Relaxed surfaces of Pt3B2 (R-3c)

Miller indices refer to the conventional cell with roughly a = 5.9 Å, c = 12.3 Å. A slab's termination, or an adsorbate's site, needn't be the most stable one. Unless it was free, the lattice is the bulk crystal's, which may come from another functional.

A (11-23) slab with S added as an adsorbate (32 B, 48 Pt and 1 S atoms), relaxed in r2SCAN with the first 40 atoms held:
81
Lattice="3.2919 9.6921 0 -10.6091 0 0 0 0 23.5519" pbc="T T F"
B -7.791 2.602 6.484
B -2.486 2.602 6.484
Pt -4.523 5.407 6.74
Pt 0.781 5.407 6.74
Pt -5.87 1.919 6.776
Pt -0.566 1.919 6.776
Pt -3.54 8.376 6.771
Pt 1.765 8.376 6.771
B -7.961 6.434 6.873
B -2.656 6.434 6.873
B -7.176 9.607 7.029
B -1.871 9.607 7.029
Pt -8.521 0.844 7.094
Pt -3.216 0.844 7.094
Pt -6.246 7.628 7.12
Pt -0.941 7.628 7.12
Pt -7.195 4.418 7.158
Pt -1.89 4.418 7.158
B -5.183 3.685 7.724
B 0.121 3.685 7.724
B -4.481 6.969 8.159
B 0.824 6.969 8.159
Pt -8.963 3.011 9.026
Pt -3.659 3.011 9.026
B -8.043 0.944 9.198
B -2.738 0.944 9.198
Pt -7.898 6.281 9.181
Pt -2.593 6.281 9.181
Pt -6.757 9.534 9.178
Pt -1.452 9.534 9.178
Pt -6.335 2.227 9.542
Pt -1.03 2.227 9.542
B -7.231 4.25 9.463
B -1.927 4.25 9.463
Pt -5.259 5.323 9.502
Pt 0.045 5.323 9.502
Pt -4.116 8.602 9.586
Pt 1.188 8.602 9.586
B -7.497 7.95 10.487
B -2.193 7.95 10.487
B -4.573 1.535 10.555
B -9.884 1.558 10.561
Pt -7.964 0.901 11.467
Pt -2.647 0.907 11.47
Pt -6.824 4.169 11.523
Pt -5.752 7.283 11.529
Pt -0.42 7.293 11.499
Pt -1.524 4.182 11.601
B -4.864 5.269 11.613
B 0.457 5.266 11.583
Pt -4.172 3.231 11.83
B -4.026 8.561 11.83
Pt -9.485 3.231 11.861
B 1.286 8.576 11.862
Pt -2.034 9.662 11.878
Pt 3.285 9.672 11.891
Pt -3.105 6.501 12.001
Pt 2.202 6.502 12.029
B -7.578 2.528 12.871
B -2.337 2.547 12.937
B -1.602 5.826 13.323
B -6.831 5.887 13.298
Pt -4.882 5.129 13.832
Pt -5.832 1.885 13.948
Pt -0.545 1.917 13.917
Pt 0.42 5.106 13.872
Pt -3.57 8.623 13.929
B -4.083 3.022 14.003
Pt 1.784 8.659 13.976
B -1.675 9.597 14.048
B -9.412 3.089 14.147
B -6.908 9.623 14.053
Pt -0.884 7.611 14.228
Pt -3.247 1.07 14.272
Pt -8.543 1.16 14.293
Pt -7.55 4.131 14.252
Pt -6.15 7.625 14.311
Pt -2.298 4.176 14.414
B 1.029 6.906 14.562
B -4.227 6.943 14.936
S -3.505 5.674 15.998

A (11-23) slab with S added as an adsorbate (32 B, 48 Pt and 1 S atoms), relaxed in r2SCAN with the first 40 atoms held:
81
Lattice="3.2919 9.6921 0 -10.6091 0 0 0 0 23.5519" pbc="T T F"
B -7.791 2.602 6.484
B -2.486 2.602 6.484
Pt -4.523 5.407 6.74
Pt 0.781 5.407 6.74
Pt -5.87 1.919 6.776
Pt -0.566 1.919 6.776
Pt -3.54 8.376 6.771
Pt 1.765 8.376 6.771
B -7.961 6.434 6.873
B -2.656 6.434 6.873
B -7.176 9.607 7.029
B -1.871 9.607 7.029
Pt -8.521 0.844 7.094
Pt -3.216 0.844 7.094
Pt -6.246 7.628 7.12
Pt -0.941 7.628 7.12
Pt -7.195 4.418 7.158
Pt -1.89 4.418 7.158
B -5.183 3.685 7.724
B 0.121 3.685 7.724
B -4.481 6.969 8.159
B 0.824 6.969 8.159
Pt -8.963 3.011 9.026
Pt -3.659 3.011 9.026
B -8.043 0.944 9.198
B -2.738 0.944 9.198
Pt -7.898 6.281 9.181
Pt -2.593 6.281 9.181
Pt -6.757 9.534 9.178
Pt -1.452 9.534 9.178
Pt -6.335 2.227 9.542
Pt -1.03 2.227 9.542
B -7.231 4.25 9.463
B -1.927 4.25 9.463
Pt -5.259 5.323 9.502
Pt 0.045 5.323 9.502
Pt -4.116 8.602 9.586
Pt 1.188 8.602 9.586
B -7.497 7.95 10.487
B -2.193 7.95 10.487
B -9.871 1.578 10.563
B -4.597 1.559 10.572
Pt -2.672 0.931 11.442
Pt -7.958 0.909 11.466
Pt -6.814 4.174 11.54
Pt -1.507 4.189 11.538
Pt -0.451 7.269 11.529
B 0.465 5.25 11.585
B -4.847 5.264 11.588
Pt -5.759 7.281 11.58
B 1.226 8.587 11.844
Pt -0.03 0 11.855
Pt -9.475 3.235 11.883
Pt -4.18 3.24 11.864
B -4.041 8.567 11.859
Pt -2.033 9.656 11.883
Pt -3.114 6.507 12.039
Pt 2.19 6.492 11.993
B -7.57 2.527 12.9
B -2.268 2.561 12.875
B -6.854 5.867 13.26
B -1.503 5.876 13.276
Pt -5.804 1.88 13.939
Pt -0.511 1.894 13.921
Pt -4.871 5.082 13.897
Pt 0.46 5.123 13.894
Pt 1.771 8.611 13.883
Pt -3.555 8.663 13.971
B -6.901 9.619 13.971
B -1.598 9.593 14.041
B -4.072 3.076 14.135
Pt -3.205 1.134 14.244
B -9.429 3.106 14.186
Pt -8.526 1.153 14.29
Pt -7.539 4.134 14.26
Pt -2.22 4.154 14.27
Pt -0.85 7.606 14.31
Pt -6.227 7.59 14.39
B -4.287 6.902 14.565
B 1.008 6.819 14.978
S 2.316 7.427 16.032

A (11-23) slab with S added as an adsorbate (32 B, 48 Pt and 1 S atoms), relaxed in r2SCAN with the first 40 atoms held:
81
Lattice="3.2919 9.6921 0 -10.6091 0 0 0 0 23.5519" pbc="T T F"
B -7.791 2.602 6.484
B -2.486 2.602 6.484
Pt -4.523 5.407 6.74
Pt 0.781 5.407 6.74
Pt -5.87 1.919 6.776
Pt -0.566 1.919 6.776
Pt -3.54 8.376 6.771
Pt 1.765 8.376 6.771
B -7.961 6.434 6.873
B -2.656 6.434 6.873
B -7.176 9.607 7.029
B -1.871 9.607 7.029
Pt -8.521 0.844 7.094
Pt -3.216 0.844 7.094
Pt -6.246 7.628 7.12
Pt -0.941 7.628 7.12
Pt -7.195 4.418 7.158
Pt -1.89 4.418 7.158
B -5.183 3.685 7.724
B 0.121 3.685 7.724
B -4.481 6.969 8.159
B 0.824 6.969 8.159
Pt -8.963 3.011 9.026
Pt -3.659 3.011 9.026
B -8.043 0.944 9.198
B -2.738 0.944 9.198
Pt -7.898 6.281 9.181
Pt -2.593 6.281 9.181
Pt -6.757 9.534 9.178
Pt -1.452 9.534 9.178
Pt -6.335 2.227 9.542
Pt -1.03 2.227 9.542
B -7.231 4.25 9.463
B -1.927 4.25 9.463
Pt -5.259 5.323 9.502
Pt 0.045 5.323 9.502
Pt -4.116 8.602 9.586
Pt 1.188 8.602 9.586
B -7.497 7.95 10.487
B -2.193 7.95 10.487
B -9.888 1.554 10.563
B -4.575 1.558 10.567
Pt -7.969 0.932 11.45
Pt -2.645 0.916 11.466
Pt -6.843 4.19 11.525
Pt -5.756 7.299 11.528
Pt -1.511 4.161 11.55
B 0.483 5.269 11.571
Pt -0.46 7.31 11.576
B -4.979 5.296 11.694
Pt -4.157 3.246 11.823
B -4.061 8.577 11.841
B 1.296 8.577 11.848
Pt -9.488 3.245 11.869
Pt -2.035 9.671 11.873
Pt 3.268 9.663 11.901
Pt -3.133 6.496 11.969
Pt 2.192 6.508 11.954
B -7.595 2.619 12.903
B -2.309 2.561 12.953
B -1.407 5.866 13.051
Pt -4.898 5.027 13.838
Pt -5.809 1.938 13.871
Pt -0.507 1.902 13.927
Pt 0.515 5.135 13.908
Pt -3.617 8.64 13.879
B -4.009 3.055 14.033
Pt 1.788 8.576 13.999
B -1.669 9.604 14.019
B -9.283 3.086 14.092
B -7.995 6.365 14.124
B -6.874 9.577 14.051
Pt -3.23 1.063 14.236
Pt -8.515 1.124 14.251
Pt -7.502 4.33 14.285
Pt -2.216 4.313 14.275
Pt -6.226 7.537 14.383
Pt -0.979 7.558 14.405
B -4.224 6.801 14.749
B 0.917 6.944 14.844
S -2.748 6.305 15.764

A (11-23) slab (32 B and 48 Pt atoms), relaxed in r2SCAN with the first 40 atoms held:
80
Lattice="3.2919 9.6921 0 -10.6091 0 0 0 0 23.5519" pbc="T T F"
B -7.791 2.602 6.484
B -2.486 2.602 6.484
Pt -4.523 5.407 6.74
Pt 0.781 5.407 6.74
Pt -5.87 1.919 6.776
Pt -0.566 1.919 6.776
Pt -3.54 8.376 6.771
Pt 1.765 8.376 6.771
B -7.961 6.434 6.873
B -2.656 6.434 6.873
B -7.176 9.607 7.029
B -1.871 9.607 7.029
Pt -8.521 0.844 7.094
Pt -3.216 0.844 7.094
Pt -6.246 7.628 7.12
Pt -0.941 7.628 7.12
Pt -7.195 4.418 7.158
Pt -1.89 4.418 7.158
B -5.183 3.685 7.724
B 0.121 3.685 7.724
B -4.481 6.969 8.159
B 0.824 6.969 8.159
Pt -8.963 3.011 9.026
Pt -3.659 3.011 9.026
B -8.043 0.944 9.198
B -2.738 0.944 9.198
Pt -7.898 6.281 9.181
Pt -2.593 6.281 9.181
Pt -6.757 9.534 9.178
Pt -1.452 9.534 9.178
Pt -6.335 2.227 9.542
Pt -1.03 2.227 9.542
B -7.231 4.25 9.463
B -1.927 4.25 9.463
Pt -5.259 5.323 9.502
Pt 0.045 5.323 9.502
Pt -4.116 8.602 9.586
Pt 1.188 8.602 9.586
B -7.497 7.95 10.487
B -2.193 7.95 10.487
B -9.868 1.568 10.557
B -4.582 1.562 10.568
Pt -7.962 0.923 11.466
Pt -2.656 0.902 11.462
Pt -6.835 4.181 11.536
Pt -1.501 4.183 11.527
Pt -5.751 7.293 11.519
Pt -0.469 7.277 11.535
B 0.471 5.265 11.574
B -4.971 5.286 11.677
Pt -4.155 3.244 11.831
B -4.047 8.57 11.841
B 1.278 8.552 11.839
Pt -9.488 3.251 11.884
Pt -2.034 9.672 11.876
Pt 3.269 9.678 11.871
Pt 2.176 6.5 11.958
Pt -3.144 6.484 12.065
B -2.271 2.531 12.891
B -7.608 2.627 12.927
B -1.48 5.869 13.23
Pt -5.815 1.941 13.881
Pt -0.481 1.896 13.93
Pt -4.903 4.99 13.891
Pt -3.588 8.665 13.935
Pt 0.472 5.138 13.965
Pt 1.776 8.64 13.973
B -6.871 9.593 14.003
B -1.634 9.615 14.028
B -4.014 3.049 14.097
B -9.294 3.096 14.125
B -8.041 6.353 14.109
Pt -2.172 4.148 14.241
Pt -8.502 1.132 14.268
Pt -3.222 1.096 14.252
Pt -7.514 4.33 14.309
Pt -6.299 7.551 14.336
Pt -0.906 7.617 14.306
B -4.37 6.864 14.366
B 0.944 6.975 14.812

A (11-23) slab (20 B and 30 Pt atoms), relaxed in r2SCAN:
50
Lattice="5.3046 0 0 -2.0126 9.6921 0 0 0 25.9413" pbc="T T F"
B 2.854 2.59 7.73
Pt 0.829 5.424 8
Pt 1.79 8.372 8.02
Pt 4.772 1.915 8.051
B 2.701 6.43 8.056
Pt 2.117 0.836 8.338
B -1.849 9.605 8.285
Pt 3.456 4.404 8.398
Pt -0.916 7.638 8.368
B 0.192 3.679 8.948
B 0.84 6.993 9.414
Pt 1.664 2.993 10.315
B 2.595 0.935 10.431
Pt 2.736 6.28 10.38
Pt -1.415 9.539 10.455
B 3.425 4.235 10.644
Pt 4.287 2.185 10.826
Pt 0.075 5.312 10.754
Pt 1.227 8.614 10.857
B 3.182 7.931 11.677
B 0.743 1.537 11.858
Pt 2.679 0.903 12.772
Pt 3.814 4.159 12.76
B 0.52 5.232 12.835
Pt -0.409 7.286 12.78
B 1.305 8.561 13.106
Pt 1.159 3.199 13.169
Pt 2.234 6.507 13.161
Pt -1.989 9.635 13.181
B 3.094 2.565 14.083
B 3.948 5.863 14.265
Pt 4.855 1.916 15.115
Pt 0.599 5.18 15.084
Pt 1.75 8.482 15.188
B -1.6 9.559 15.297
B 1.243 3.167 15.51
Pt 3.24 4.254 15.487
Pt 2.174 1.108 15.626
Pt -0.911 7.514 15.562
B 0.985 6.801 16.527
B 3.646 0.423 16.993
Pt -1.631 9.39 17.543
Pt 1.721 3.266 17.603
Pt 2.741 6.156 17.573
B 3.675 4.188 17.656
Pt 4.37 2.187 17.89
Pt 0.036 5.422 17.921
B -0.875 7.364 17.885
Pt 0.996 8.369 17.941
B 0.984 1.511 18.211

A (10-14) slab (32 B and 48 Pt atoms), relaxed in r2SCAN:
80
Lattice="7.9412 0 0 0 11.8193 0 0 0 24.6905" pbc="T T F"
Pt 1.395 4.19 7.286
Pt 5.366 7.629 7.286
Pt 0.061 0.865 8.108
Pt 3.976 5.061 8.052
B 2.003 5.94 8.148
B 5.974 5.88 8.148
Pt 0.005 6.758 8.052
Pt 4.032 10.954 8.108
B 2.153 0.127 8.255
B 6.124 11.692 8.255
B 0.418 2.891 8.535
B 4.388 8.929 8.535
Pt 2.526 2.099 8.704
B 4.418 3.137 8.71
B 0.448 8.682 8.71
Pt 6.497 9.72 8.704
Pt 6.457 3.908 8.753
Pt 2.486 7.912 8.753
Pt 5.108 1.203 9.545
Pt 1.138 10.616 9.545
Pt 1.023 4.888 9.88
Pt 4.993 6.932 9.88
Pt 7.634 2.068 10.59
Pt 3.663 9.751 10.59
B 5.692 3.063 10.687
Pt 3.581 3.92 10.66
Pt 7.552 7.899 10.66
B 1.721 8.756 10.687
B 1.663 2.981 10.77
B 5.634 8.838 10.77
B 4.098 0.027 11.107
B 0.127 11.792 11.107
Pt 2.14 0.923 11.336
Pt 6.111 10.896 11.336
B 0.021 5.917 11.428
B 3.992 5.902 11.428
Pt 6.044 4.964 11.573
Pt 2.074 6.855 11.573
Pt 4.707 1.912 12.236
Pt 0.737 9.907 12.236
Pt 0.67 3.997 12.454
Pt 4.641 7.822 12.454
Pt 7.275 0.945 13.118
Pt 3.304 10.874 13.118
B 1.386 0.008 13.263
B 5.356 11.812 13.263
Pt 3.237 4.987 13.355
Pt 7.208 6.833 13.355
B 1.28 5.882 13.583
B 5.251 5.937 13.583
B 3.715 2.928 13.921
B 7.685 8.891 13.921
Pt 1.796 1.989 14.031
B 7.627 2.846 14.003
B 3.656 8.973 14.003
Pt 5.767 9.83 14.031
Pt 5.685 3.842 14.1
Pt 1.714 7.978 14.1
Pt 4.355 1.022 14.811
Pt 0.384 10.797 14.811
Pt 0.269 4.706 15.146
Pt 4.24 7.113 15.146
Pt 6.862 2.002 15.937
Pt 2.891 9.817 15.937
B 0.959 2.773 15.98
Pt 2.851 3.811 15.986
Pt 6.822 8.009 15.986
B 4.93 9.047 15.98
B 4.96 3.019 16.156
B 0.989 8.8 16.156
B 3.224 5.783 16.436
B 7.195 6.037 16.436
B 7.345 0.03 16.542
B 3.374 11.789 16.542
Pt 1.402 0.849 16.639
Pt 5.316 5.044 16.582
Pt 1.346 6.775 16.582
Pt 5.373 10.971 16.639
Pt 3.982 1.72 17.404
Pt 0.012 10.1 17.404

A (0001) slab (12 B and 18 Pt atoms), relaxed in r2SCAN:
30
Lattice="5.9097 0 0 -2.9548 5.1179 0 0 0 26.0211" pbc="T T F"
B 0 0 7.582
Pt 3.93 0.047 7.987
Pt 1.031 1.691 7.987
Pt 3.904 3.38 7.987
B 0 3.412 8.641
B 2.955 1.706 8.98
Pt -0.961 1.742 9.977
Pt 1.927 3.415 9.977
Pt -0.966 5.079 9.977
B 0 0 10.874
B 0 3.412 11.081
Pt 3.963 0.005 11.996
Pt 0.978 1.683 11.996
Pt 3.924 3.43 11.996
B 2.955 1.706 12.892
B 0 0 13.129
Pt 1.977 0.022 14.026
Pt 4.902 1.701 14.026
Pt 1.986 3.394 14.026
B 0 3.412 14.94
B 2.955 1.706 15.147
Pt 0.966 1.745 16.044
Pt -1.927 3.409 16.044
Pt 0.961 5.082 16.044
B 0 0 17.041
B 0 3.412 17.38
Pt 1.924 0.015 18.034
Pt 4.934 1.659 18.034
Pt 2.006 3.444 18.034
B 2.955 1.706 18.439
